Relaxed structures: P-62m Pt2Ge(10-10) on P6/mmm YSi2(11-20)

6 cells of Pt2Ge(10-10) on 5 of YSi2(11-20), with [0001] along [1-100]; the film is strained by −0.7% and −1.3% in the plane and +1.8% along its normal. The learned potential PET-MAD placed the film on the substrate, for up to three pairs of terminations. DFT then relaxed up to 6 Å on each side of the interface, with the rest of the substrate held and the rest of the film rigid, and the same atoms of each slab alone.

The interface (36 Ge, 72 Pt, 60 Si and 30 Y atoms), relaxed in r2SCAN+rVV10:
198
Lattice="0 7.0437 0 -19.8767 0 0 0 0 35.84" pbc="T T F"
Si -17.89 1.231 6.672
Si -13.915 1.231 6.672
Si -9.939 1.231 6.672
Si -5.964 1.231 6.672
Si -1.988 1.231 6.672
Si -17.892 5.827 6.676
Si -13.916 5.827 6.676
Si -9.941 5.827 6.676
Si -5.966 5.827 6.676
Si -1.99 5.827 6.676
Y -15.906 3.533 6.941
Y -11.931 3.533 6.941
Y -7.955 3.533 6.941
Y -3.98 3.533 6.941
Y -0.005 3.533 6.941
Y -15.904 0.005 8.731
Y -11.929 0.005 8.731
Y -7.954 0.005 8.731
Y -3.978 0.005 8.731
Y -0.003 0.005 8.731
Si -17.891 2.324 8.756
Si -13.916 2.324 8.756
Si -9.941 2.324 8.756
Si -5.965 2.324 8.756
Si -1.99 2.324 8.756
Si -17.893 4.73 8.759
Si -13.918 4.73 8.759
Si -9.943 4.73 8.759
Si -5.967 4.73 8.759
Si -1.992 4.73 8.759
Si -17.89 1.167 10.775
Si -13.915 1.167 10.775
Si -9.94 1.167 10.775
Si -5.964 1.167 10.775
Si -1.989 1.167 10.775
Y -15.903 3.525 10.787
Y -11.928 3.525 10.787
Y -7.952 3.525 10.787
Y -3.977 3.525 10.787
Y -0.002 3.525 10.787
Si -17.886 5.884 10.777
Si -13.911 5.884 10.777
Si -9.935 5.884 10.777
Si -5.96 5.884 10.777
Si -1.984 5.884 10.777
Y -7.932 0.001 12.713
Y -15.941 6.986 12.719
Y -11.912 6.993 12.711
Y -0.011 7.013 12.75
Si -17.885 2.284 12.812
Si -5.955 2.332 12.773
Si -2.025 2.345 12.799
Si -9.901 2.364 12.756
Si -13.915 4.513 12.783
Si -17.895 4.649 12.759
Si -9.9 4.693 12.756
Si -5.961 4.692 12.792
Si -2.018 4.688 12.786
Y -3.982 7.018 12.763
Si -13.92 2.08 13.195
Y -0.016 3.476 14.631
Si -9.971 1.155 14.717
Y -7.912 3.495 14.721
Y -11.84 3.574 14.692
Si -13.881 5.854 14.728
Si -2 1.135 14.819
Si -5.976 1.201 14.835
Y -4.026 3.489 14.805
Y -15.984 3.564 14.764
Si -17.961 5.831 14.796
Si -9.864 5.83 14.781
Si -6.007 5.844 14.843
Si -17.91 1.165 14.876
Si -2.025 5.823 14.854
Si -13.834 2.075 15.983
Y -15.866 6.972 16.521
Y -11.878 6.98 16.595
Y -7.981 0.043 16.682
Si -9.825 2.325 16.715
Y -4.081 6.995 16.715
Si -9.899 4.638 16.778
Si -2.141 4.612 16.842
Si -17.825 2.305 16.945
Si -2.041 2.283 16.857
Si -17.924 4.783 16.911
Y -0.061 6.997 16.878
Si -6.05 2.34 16.976
Si -13.745 4.4 16.968
Si -6.063 4.705 17.007
Pt -0.013 3.53 17.597
Pt -15.94 4.448 18.129
Si -14.174 1.454 18.301
Pt -13.78 6.185 18.696
Pt -9.865 1.298 18.759
Pt -2.352 1.21 18.858
Pt -16.477 1.664 18.862
Pt -9.559 5.468 18.901
Pt -6.582 6.102 18.934
Pt -2.204 5.285 19.018
Ge -17.514 6.495 19.139
Pt -6.155 3.401 19.185
Ge -3.74 3.253 19.272
Pt -13.402 3.43 19.313
Ge -10.919 3.443 19.358
Ge -18.198 3.471 19.522
Ge -11.595 6.837 19.625
Ge -4.286 6.713 19.665
Pt -0.022 6.943 19.738
Ge -7.143 1.278 20.037
Pt -8.8 3.049 20.825
Pt -15.828 3.478 21.009
Pt -15.683 7.027 20.99
Pt -18.137 1.628 21.106
Pt -4.862 1.685 21.117
Ge -7.368 5.031 21.14
Pt -8.955 6.965 21.123
Pt -11.46 1.695 21.163
Ge -0.785 1.726 21.24
Pt -18.083 5.232 21.186
Ge -13.967 5.199 21.171
Ge -13.962 1.752 21.252
Pt -11.362 5.086 21.281
Ge -0.738 5.146 21.29
Pt -2.536 3.466 21.366
Pt -4.91 5.141 21.528
Pt -2.576 6.948 21.462
Pt -6.548 0.076 22.733
Pt -6.566 3.193 22.743
Pt -19.507 3.417 22.832
Pt -19.531 6.993 22.848
Pt -12.927 6.958 22.839
Pt -12.893 3.443 22.889
Ge -10.428 3.403 23.081
Ge -17.122 3.481 23.127
Ge -10.516 6.918 23.129
Ge -17.106 7.013 23.108
Ge -4.142 3.364 23.255
Ge -4.179 6.976 23.276
Pt -8.719 1.65 23.412
Pt -15.204 5.221 23.395
Pt -8.562 5.166 23.427
Pt -15.191 1.707 23.455
Pt -1.882 1.709 23.574
Pt -1.821 5.212 23.612
Pt -18.561 1.68 24.865
Pt -11.936 1.68 24.865
Pt -5.31 1.68 24.865
Pt -18.561 5.202 24.865
Pt -11.936 5.202 24.865
Pt -5.31 5.202 24.865
Ge -14.005 3.477 25.034
Ge -7.38 3.477 25.034
Ge -0.754 3.477 25.034
Ge -14.005 6.998 25.034
Ge -7.38 6.998 25.034
Ge -0.754 6.998 25.034
Pt -16.351 3.433 25.467
Pt -9.726 3.433 25.467
Pt -3.1 3.433 25.467
Pt -16.351 6.955 25.467
Pt -9.726 6.955 25.467
Pt -3.1 6.955 25.467
Pt -19.288 3.429 26.983
Pt -12.662 3.429 26.983
Pt -6.036 3.429 26.983
Pt -19.288 6.951 26.983
Pt -12.662 6.951 26.983
Pt -6.036 6.951 26.983
Ge -17.392 1.669 27.123
Ge -10.766 1.669 27.123
Ge -4.14 1.669 27.123
Ge -17.392 5.191 27.123
Ge -10.766 5.191 27.123
Ge -4.14 5.191 27.123
Pt -14.914 1.666 27.43
Pt -8.289 1.666 27.43
Pt -1.663 1.666 27.43
Pt -14.914 5.188 27.43
Pt -8.289 5.188 27.43
Pt -1.663 5.188 27.43
Pt -16.807 3.427 28.782
Pt -10.181 3.427 28.782
Pt -3.556 3.427 28.782
Pt -16.807 6.949 28.782
Pt -10.181 6.949 28.782
Pt -3.556 6.949 28.782
Pt -19.096 1.666 29.131
Pt -12.47 1.666 29.131
Pt -5.845 1.666 29.131
Pt -19.096 5.188 29.131
Pt -12.47 5.188 29.131
Pt -5.845 5.188 29.131
Ge -14.276 3.427 29.161
Ge -7.65 3.427 29.161
Ge -1.025 3.427 29.161
Ge -14.276 6.949 29.161
Ge -7.65 6.949 29.161
Ge -1.025 6.949 29.161

The strained slab of P-62m Pt2Ge(10-10) alone (36 Ge and 72 Pt atoms), relaxed in r2SCAN+rVV10:
108
Lattice="0 7.0437 0 -19.8767 0 0 0 0 23.04" pbc="T T F"
Ge -17.38 3.424 6.493
Ge -10.753 3.424 6.493
Ge -4.129 3.423 6.493
Ge -17.38 6.946 6.493
Ge -10.755 6.946 6.492
Ge -4.128 6.947 6.493
Pt -15.623 1.655 6.597
Pt -8.997 1.654 6.597
Pt -2.372 1.656 6.597
Pt -15.623 5.177 6.597
Pt -8.998 5.178 6.597
Pt -2.373 5.176 6.597
Pt -19.863 3.394 6.888
Pt -13.236 3.394 6.888
Pt -6.612 3.39 6.888
Pt -19.863 6.915 6.889
Pt -13.238 6.915 6.888
Pt -6.611 6.919 6.888
Pt -17.992 1.658 8.312
Pt -11.366 1.657 8.312
Pt -4.74 1.658 8.314
Pt -17.992 5.18 8.312
Pt -11.366 5.18 8.312
Pt -4.741 5.18 8.311
Ge -13.901 1.637 8.51
Ge -7.277 1.637 8.513
Ge -0.65 1.637 8.511
Ge -13.902 5.159 8.511
Ge -7.276 5.159 8.508
Ge -0.651 5.159 8.511
Pt -15.749 3.398 8.784
Pt -9.123 3.399 8.783
Pt -2.498 3.399 8.784
Pt -15.749 6.92 8.784
Pt -9.124 6.92 8.785
Pt -2.498 6.92 8.784
Pt -19.494 3.394 10.125
Pt -12.869 3.394 10.125
Pt -6.244 3.395 10.124
Pt -19.494 6.915 10.125
Pt -12.869 6.916 10.125
Pt -6.243 6.915 10.125
Ge -17.212 0.554 10.553
Ge -10.587 0.552 10.553
Ge -3.961 0.551 10.553
Ge -17.212 4.075 10.553
Ge -10.587 4.075 10.553
Ge -3.962 4.073 10.553
Pt -15.023 1.712 10.919
Pt -8.398 1.712 10.919
Pt -1.772 1.712 10.919
Pt -15.023 5.234 10.919
Pt -8.397 5.234 10.919
Pt -1.772 5.234 10.919
Pt -18.572 1.704 12.231
Pt -11.946 1.704 12.231
Pt -5.321 1.704 12.231
Pt -18.572 5.226 12.231
Pt -11.946 5.226 12.231
Pt -5.321 5.226 12.231
Ge -14.016 3.501 12.401
Ge -7.39 3.501 12.401
Ge -0.765 3.501 12.401
Ge -14.016 7.022 12.401
Ge -7.39 7.022 12.401
Ge -0.765 7.022 12.401
Pt -16.362 3.457 12.833
Pt -9.736 3.457 12.833
Pt -3.111 3.457 12.833
Pt -16.362 6.979 12.833
Pt -9.736 6.979 12.833
Pt -3.111 6.979 12.833
Pt -19.298 3.453 14.35
Pt -12.673 3.453 14.35
Pt -6.047 3.453 14.35
Pt -19.298 6.975 14.35
Pt -12.673 6.975 14.35
Pt -6.047 6.975 14.35
Ge -17.402 1.693 14.489
Ge -10.777 1.693 14.489
Ge -4.151 1.693 14.489
Ge -17.402 5.215 14.489
Ge -10.777 5.215 14.489
Ge -4.151 5.215 14.489
Pt -14.925 1.69 14.796
Pt -8.3 1.69 14.796
Pt -1.674 1.69 14.796
Pt -14.925 5.212 14.796
Pt -8.3 5.212 14.796
Pt -1.674 5.212 14.796
Pt -16.817 3.451 16.148
Pt -10.192 3.451 16.148
Pt -3.566 3.451 16.148
Pt -16.817 6.973 16.148
Pt -10.192 6.973 16.148
Pt -3.566 6.973 16.148
Pt -19.106 1.69 16.498
Pt -12.481 1.69 16.498
Pt -5.855 1.69 16.498
Ge -14.286 3.451 16.527
Ge -7.661 3.451 16.527
Ge -1.035 3.451 16.527
Pt -19.106 5.212 16.498
Pt -12.481 5.212 16.498
Pt -5.855 5.212 16.498
Ge -14.286 6.973 16.527
Ge -7.661 6.973 16.527
Ge -1.035 6.973 16.527
